Relaxed structures from a DFT study of HCOOH adsorbed on bare β-Ga2O3(010)

They can include metastable forms and reference structures, such as a clean host or a free molecule. Learned potentials proposed many of the starting structures, and made any amorphous part.

A slab (CGa48H2O74), relaxed in r2SCAN+rVV10 with the first 40 atoms held:
125
Lattice="11.595 0 0 -2.9132 11.8541 0 0 0 25" pbc="T T F"
O 1.456 0.069 5.014
O 7.253 0.069 5.014
O 1.499 3.641 5.036
O 7.296 3.641 5.036
O 4.134 3.983 5
O 9.931 3.983 5
O -1.263 7.878 5.001
O 4.535 7.878 5.001
O 1.372 8.219 5.035
O 7.17 8.219 5.035
O 1.415 11.791 5.014
O 7.213 11.791 5.014
Ga 1.415 1.8 5.404
Ga 7.213 1.8 5.404
Ga -0.049 4.481 5.366
Ga 5.748 4.481 5.366
Ga 2.92 7.38 5.366
Ga 8.718 7.38 5.366
Ga 1.456 10.06 5.404
Ga 7.253 10.06 5.404
Ga 4.34 0.983 6.488
Ga 10.137 0.983 6.488
Ga 3.006 4.064 6.47
Ga 8.803 4.064 6.47
Ga -0.135 7.796 6.471
Ga 5.663 7.796 6.471
Ga -1.469 10.877 6.488
Ga 4.329 10.877 6.488
O 0.099 5.854 6.574
O 5.896 5.854 6.574
O 2.772 6.006 6.574
O 8.57 6.006 6.574
O 0.068 2.008 6.723
O 5.866 2.008 6.723
O 2.818 2.07 6.684
O 8.616 2.07 6.684
O 0.053 9.79 6.684
O 5.85 9.79 6.684
O 2.803 9.852 6.723
O 8.6 9.852 6.723
O -1.341 7.763 8.04
O 4.466 7.77 8.043
O 4.297 0.03 8.114
O 7.281 0.02 8.072
O 1.58 3.887 8.12
O 4.199 4.096 8.071
O 9.982 4.082 8.05
O 1.284 7.963 8.101
O -1.409 11.846 8.107
O 7.184 11.847 8.088
Ga 1.337 1.902 8.225
O 7.345 3.892 8.158
Ga 0.017 4.904 8.183
Ga 5.807 4.965 8.219
Ga 2.839 6.943 8.19
Ga 8.642 6.91 8.207
O 7.113 7.974 8.151
Ga 1.536 9.968 8.215
Ga 7.109 1.918 8.264
Ga 7.36 9.945 8.281
Ga 8.824 3.996 9.547
Ga -0.163 7.792 9.507
Ga 5.612 7.894 9.533
Ga 4.35 10.829 9.55
Ga 10.106 0.996 9.596
Ga 3.018 4.054 9.559
O 0.109 9.745 9.627
O 5.876 9.778 9.589
Ga 4.301 1.047 9.66
O 0.103 1.916 9.688
O 2.756 2.095 9.675
O 8.578 2.063 9.655
O 0.062 5.901 9.701
O 8.601 5.901 9.729
O 2.877 5.967 9.724
O 5.84 6 9.743
O 2.778 9.882 9.67
Ga -1.396 10.861 9.654
O 5.93 1.871 9.761
O 8.576 10.015 9.77
O -1.354 7.862 11.031
O 1.528 3.884 11.141
O 10.046 3.926 11.091
O 4.247 3.987 11.084
O 1.441 7.963 11.145
O 1.301 11.758 11.082
O 1.578 0.046 11.184
O 10.059 0.038 11.226
Ga 1.292 1.925 11.217
O 7.232 3.811 11.204
O 4.441 8.059 11.179
Ga 1.521 9.877 11.166
O 4.47 11.761 11.163
Ga -0.016 4.963 11.328
Ga 5.778 4.985 11.332
Ga 2.963 6.903 11.341
Ga 8.723 6.867 11.335
O 7.333 8.128 11.291
Ga 6.965 1.848 11.405
Ga 7.749 10.04 11.511
Ga 10.111 1.42 12.411
Ga 8.687 4.096 12.405
Ga 2.951 4.155 12.425
Ga -0.046 7.761 12.374
Ga 5.872 7.79 12.441
Ga 4.419 10.37 12.357
O 0.135 9.581 12.638
O 0.129 2.013 12.714
Ga 4.798 0.254 12.797
O 8.582 2.259 12.793
O 8.675 5.823 12.807
O 2.914 5.883 12.827
O 0.012 6.028 12.785
O 5.82 6.053 12.784
O 2.681 10.342 12.801
Ga -1.127 10.921 12.771
O 5.856 1.663 12.856
O 2.784 2.356 12.865
O 5.912 9.595 12.928
O 8.82 10.25 12.969
O 3.1 0.247 13.692
H 0.905 1.822 14.046
C 2.786 1.622 14.069
O 1.62 1.667 14.737
H 3.612 1.951 14.708

A slab (CGa48H2O74), relaxed in r2SCAN+rVV10 with the first 40 atoms held:
125
Lattice="11.595 0 0 -2.9132 11.8541 0 0 0 25" pbc="T T F"
O 1.456 0.069 5.014
O 7.253 0.069 5.014
O 1.499 3.641 5.036
O 7.296 3.641 5.036
O 4.134 3.983 5
O 9.931 3.983 5
O -1.263 7.878 5.001
O 4.535 7.878 5.001
O 1.372 8.219 5.035
O 7.17 8.219 5.035
O 1.415 11.791 5.014
O 7.213 11.791 5.014
Ga 1.415 1.8 5.404
Ga 7.213 1.8 5.404
Ga -0.049 4.481 5.366
Ga 5.748 4.481 5.366
Ga 2.92 7.38 5.366
Ga 8.718 7.38 5.366
Ga 1.456 10.06 5.404
Ga 7.253 10.06 5.404
Ga 4.34 0.983 6.488
Ga 10.137 0.983 6.488
Ga 3.006 4.064 6.47
Ga 8.803 4.064 6.47
Ga -0.135 7.796 6.471
Ga 5.663 7.796 6.471
Ga -1.469 10.877 6.488
Ga 4.329 10.877 6.488
O 0.099 5.854 6.574
O 5.896 5.854 6.574
O 2.772 6.006 6.574
O 8.57 6.006 6.574
O 0.068 2.008 6.723
O 5.866 2.008 6.723
O 2.818 2.07 6.684
O 8.616 2.07 6.684
O 0.053 9.79 6.684
O 5.85 9.79 6.684
O 2.803 9.852 6.723
O 8.6 9.852 6.723
O -1.341 7.763 8.041
O 4.466 7.77 8.042
O 4.297 0.03 8.114
O 7.281 0.02 8.072
O 1.58 3.887 8.12
O 4.199 4.096 8.071
O 9.982 4.083 8.05
O 1.284 7.964 8.101
O -1.409 11.846 8.107
O 7.184 11.847 8.088
Ga 1.337 1.902 8.225
O 7.345 3.892 8.158
Ga 0.017 4.904 8.183
Ga 5.807 4.965 8.219
Ga 2.839 6.943 8.19
Ga 8.642 6.91 8.207
O 7.113 7.975 8.15
Ga 1.536 9.968 8.215
Ga 7.109 1.918 8.264
Ga 7.36 9.945 8.282
Ga 8.824 3.997 9.547
Ga -0.163 7.792 9.507
Ga 5.613 7.894 9.532
Ga 4.351 10.829 9.55
Ga 10.106 0.997 9.596
Ga 3.019 4.054 9.559
O 0.109 9.745 9.627
O 5.876 9.778 9.589
Ga 4.302 1.047 9.66
O 0.103 1.916 9.688
O 2.756 2.096 9.674
O 8.579 2.063 9.654
O 0.062 5.901 9.701
O 8.601 5.901 9.729
O 2.876 5.967 9.724
O 5.84 6 9.743
O 2.778 9.883 9.67
Ga -1.396 10.861 9.654
O 5.93 1.872 9.76
O 8.576 10.016 9.77
O -1.354 7.863 11.031
O 1.528 3.884 11.141
O 10.047 3.926 11.092
O 4.247 3.988 11.084
O 1.441 7.964 11.145
O 1.301 11.759 11.082
O 1.578 0.046 11.184
O 10.058 0.039 11.226
Ga 1.292 1.925 11.217
O 7.232 3.812 11.204
O 4.441 8.058 11.178
Ga 1.521 9.878 11.167
O 4.469 11.763 11.163
Ga -0.015 4.963 11.328
Ga 5.779 4.986 11.332
Ga 2.962 6.903 11.34
Ga 8.723 6.868 11.335
O 7.332 8.128 11.29
Ga 6.964 1.849 11.405
Ga 7.747 10.041 11.512
Ga 10.112 1.42 12.411
Ga 8.687 4.096 12.405
Ga 2.952 4.156 12.425
Ga -0.046 7.762 12.374
Ga 5.871 7.792 12.44
Ga 4.419 10.374 12.359
O 0.135 9.582 12.639
O 0.131 2.011 12.713
Ga 4.797 0.256 12.797
O 8.582 2.259 12.793
O 8.677 5.823 12.807
O 2.915 5.884 12.827
O 0.014 6.029 12.785
O 5.822 6.054 12.784
O 2.681 10.344 12.802
Ga -1.128 10.921 12.771
O 5.856 1.663 12.856
O 2.785 2.357 12.864
O 5.912 9.596 12.926
O 8.819 10.252 12.969
O 3.098 0.248 13.692
H 0.907 1.827 14.048
C 2.788 1.625 14.069
O 1.623 1.674 14.738
H 3.616 1.953 14.707

A slab (CGa48H2O74), relaxed in r2SCAN+rVV10 with the first 40 atoms held:
125
Lattice="11.595 0 0 -2.9132 11.8541 0 0 0 25" pbc="T T F"
O 1.456 0.069 5.014
O 7.253 0.069 5.014
O 1.499 3.641 5.036
O 7.296 3.641 5.036
O 4.134 3.983 5
O 9.931 3.983 5
O -1.263 7.878 5.001
O 4.535 7.878 5.001
O 1.372 8.219 5.035
O 7.17 8.219 5.035
O 1.415 11.791 5.014
O 7.213 11.791 5.014
Ga 1.415 1.8 5.404
Ga 7.213 1.8 5.404
Ga -0.049 4.481 5.366
Ga 5.748 4.481 5.366
Ga 2.92 7.38 5.366
Ga 8.718 7.38 5.366
Ga 1.456 10.06 5.404
Ga 7.253 10.06 5.404
Ga 4.34 0.983 6.488
Ga 10.137 0.983 6.488
Ga 3.006 4.064 6.47
Ga 8.803 4.064 6.47
Ga -0.135 7.796 6.471
Ga 5.663 7.796 6.471
Ga -1.469 10.877 6.488
Ga 4.329 10.877 6.488
O 0.099 5.854 6.574
O 5.896 5.854 6.574
O 2.772 6.006 6.574
O 8.57 6.006 6.574
O 0.068 2.008 6.723
O 5.866 2.008 6.723
O 2.818 2.07 6.684
O 8.616 2.07 6.684
O 0.053 9.79 6.684
O 5.85 9.79 6.684
O 2.803 9.852 6.723
O 8.6 9.852 6.723
O 9.987 4.061 8.048
O -1.312 7.79 8.046
O 4.285 0.013 8.088
O 10.094 0.024 8.115
O 1.571 3.873 8.12
O 7.362 3.866 8.127
O 4.191 4.063 8.056
O 4.485 7.791 8.063
O 1.317 7.995 8.13
O 7.102 7.979 8.115
O -1.422 11.844 8.114
O 4.381 11.849 8.091
Ga 1.326 1.895 8.215
Ga 7.135 1.899 8.247
Ga 0.009 4.908 8.184
Ga 5.813 4.913 8.191
Ga 2.864 6.946 8.194
Ga 8.662 6.947 8.192
Ga 7.336 9.963 8.234
Ga 1.543 9.962 8.252
Ga 3.01 4.048 9.539
Ga 8.811 4.021 9.544
Ga -0.131 7.84 9.539
Ga 4.338 1.007 9.605
Ga 5.673 7.819 9.553
Ga 4.351 10.847 9.61
Ga 10.124 1.006 9.663
O 5.957 1.844 9.747
O 0.138 1.891 9.715
O 8.573 2.042 9.684
O 2.771 2.06 9.669
O 0.077 5.935 9.673
O 2.85 5.945 9.715
O 5.808 5.903 9.712
O 8.609 5.92 9.688
O 0.099 9.824 9.68
O 5.905 9.802 9.671
O 8.53 9.972 9.707
Ga -1.461 10.848 9.659
O 2.712 10.039 9.755
O 10.085 3.965 11.034
O -1.388 7.862 11.013
O 7.326 3.84 11.118
O 1.515 3.892 11.096
O 4.266 3.893 11.083
O 7.121 7.936 11.068
O 1.344 8.019 11.114
O 4.395 7.955 11.081
O 4.187 0.116 11.238
Ga 1.373 1.91 11.179
O 4.487 11.762 11.244
O 10.118 0.034 11.271
Ga 7.15 1.851 11.341
Ga 5.806 4.921 11.312
Ga -0.011 5.009 11.289
Ga 2.861 6.944 11.312
Ga 8.673 6.888 11.305
Ga 7.385 9.915 11.287
Ga 1.499 10.015 11.348
O -1.424 11.838 11.266
Ga 4.362 1.504 12.422
Ga 8.766 4.094 12.368
Ga 2.917 4.167 12.374
Ga 5.748 7.699 12.389
Ga -0.098 7.78 12.374
Ga 4.293 10.345 12.41
Ga -1.548 10.585 12.643
Ga 10.113 1.153 12.71
O 0.119 2.12 12.695
O 8.685 2.26 12.736
O -0.006 9.615 12.723
O 8.552 9.655 12.663
O 5.988 1.963 12.793
O 2.783 2.319 12.783
O 8.667 5.826 12.772
O 2.873 5.886 12.783
O 0.009 6.041 12.773
O 5.78 5.97 12.783
O 5.846 9.527 12.783
O 2.66 9.933 12.796
H 0.682 1.914 13.455
O 10.327 0.207 14.349
O -1.962 11.65 14.26
C 8.496 11.587 14.799
H 8.418 11.114 15.786

A slab (CGa48H2O74), relaxed in r2SCAN+rVV10 with the first 40 atoms held:
125
Lattice="11.595 0 0 -2.9132 11.8541 0 0 0 25" pbc="T T F"
O 1.456 0.069 5.014
O 7.253 0.069 5.014
O 1.499 3.641 5.036
O 7.296 3.641 5.036
O 4.134 3.983 5
O 9.931 3.983 5
O -1.263 7.878 5.001
O 4.535 7.878 5.001
O 1.372 8.219 5.035
O 7.17 8.219 5.035
O 1.415 11.791 5.014
O 7.213 11.791 5.014
Ga 1.415 1.8 5.404
Ga 7.213 1.8 5.404
Ga -0.049 4.481 5.366
Ga 5.748 4.481 5.366
Ga 2.92 7.38 5.366
Ga 8.718 7.38 5.366
Ga 1.456 10.06 5.404
Ga 7.253 10.06 5.404
Ga 4.34 0.983 6.488
Ga 10.137 0.983 6.488
Ga 3.006 4.064 6.47
Ga 8.803 4.064 6.47
Ga -0.135 7.796 6.471
Ga 5.663 7.796 6.471
Ga -1.469 10.877 6.488
Ga 4.329 10.877 6.488
O 0.099 5.854 6.574
O 5.896 5.854 6.574
O 2.772 6.006 6.574
O 8.57 6.006 6.574
O 0.068 2.008 6.723
O 5.866 2.008 6.723
O 2.818 2.07 6.684
O 8.616 2.07 6.684
O 0.053 9.79 6.684
O 5.85 9.79 6.684
O 2.803 9.852 6.723
O 8.6 9.852 6.723
O 4.195 4.072 8.049
O 9.99 4.056 8.049
O 4.302 0.027 8.113
O 7.291 0.009 8.083
O 10.08 0.007 8.09
O 1.57 3.872 8.114
O 7.357 3.872 8.138
O -1.314 7.783 8.051
O 4.486 7.789 8.056
O 1.306 7.983 8.115
O 7.118 7.986 8.131
O -1.422 11.834 8.119
Ga 1.336 1.887 8.248
Ga 7.114 1.907 8.222
Ga 0.018 4.907 8.185
Ga 5.806 4.93 8.194
Ga 8.665 6.938 8.196
Ga 2.862 6.95 8.19
Ga 1.532 9.968 8.246
Ga 7.351 9.956 8.254
Ga 3.003 4.032 9.533
Ga 8.819 4.019 9.533
Ga -0.124 7.822 9.536
Ga 5.668 7.86 9.547
Ga 10.137 0.988 9.613
O 5.89 9.805 9.649
Ga 4.34 10.837 9.58
Ga 4.309 1.026 9.65
O 0.138 1.873 9.737
O 5.943 1.86 9.735
O 8.569 2.043 9.684
O 2.768 2.066 9.662
O 0.036 5.907 9.694
O 2.847 5.942 9.7
O 8.617 5.908 9.699
O 5.849 5.953 9.697
O 0.11 9.804 9.669
O 2.731 9.978 9.729
Ga -1.433 10.857 9.681
O 8.525 10.03 9.751
O 4.272 3.953 11.029
O -1.386 7.882 11.016
O 7.275 3.834 11.135
O 1.506 3.88 11.1
O 10.047 3.914 11.081
O 1.365 7.968 11.091
O 4.422 7.952 11.1
O 7.187 8.004 11.114
O 4.272 0.049 11.24
O 10.021 0.075 11.246
Ga 7.159 1.849 11.214
O 4.431 11.772 11.218
Ga 1.312 1.904 11.337
Ga -0.013 4.96 11.312
Ga 5.779 4.971 11.283
Ga 2.89 6.907 11.311
Ga 8.691 6.896 11.297
Ga 1.53 9.949 11.323
O -1.337 11.839 11.272
Ga 7.464 9.983 11.382
Ga 4.325 10.31 12.35
Ga 10.146 1.462 12.431
Ga 2.946 4.124 12.352
Ga 8.696 4.134 12.372
Ga -0.078 7.75 12.361
Ga 5.798 7.718 12.392
Ga 4.187 1.112 12.708
O 5.881 1.896 12.737
O 2.83 2.31 12.713
O 0.054 9.566 12.686
Ga -1.425 10.661 12.718
O 0.144 2.019 12.794
O 8.558 2.274 12.776
O 2.894 5.848 12.777
O 8.655 5.856 12.781
O -0.017 6.018 12.776
O 5.813 5.985 12.78
O 5.889 9.553 12.778
O 2.702 9.902 12.776
O 8.585 9.911 12.809
H 6.372 1.906 13.565
O 4.052 0.345 14.425
O -1.022 11.55 14.39
C 0.051 11.829 14.959
H 0.068 11.76 16.053
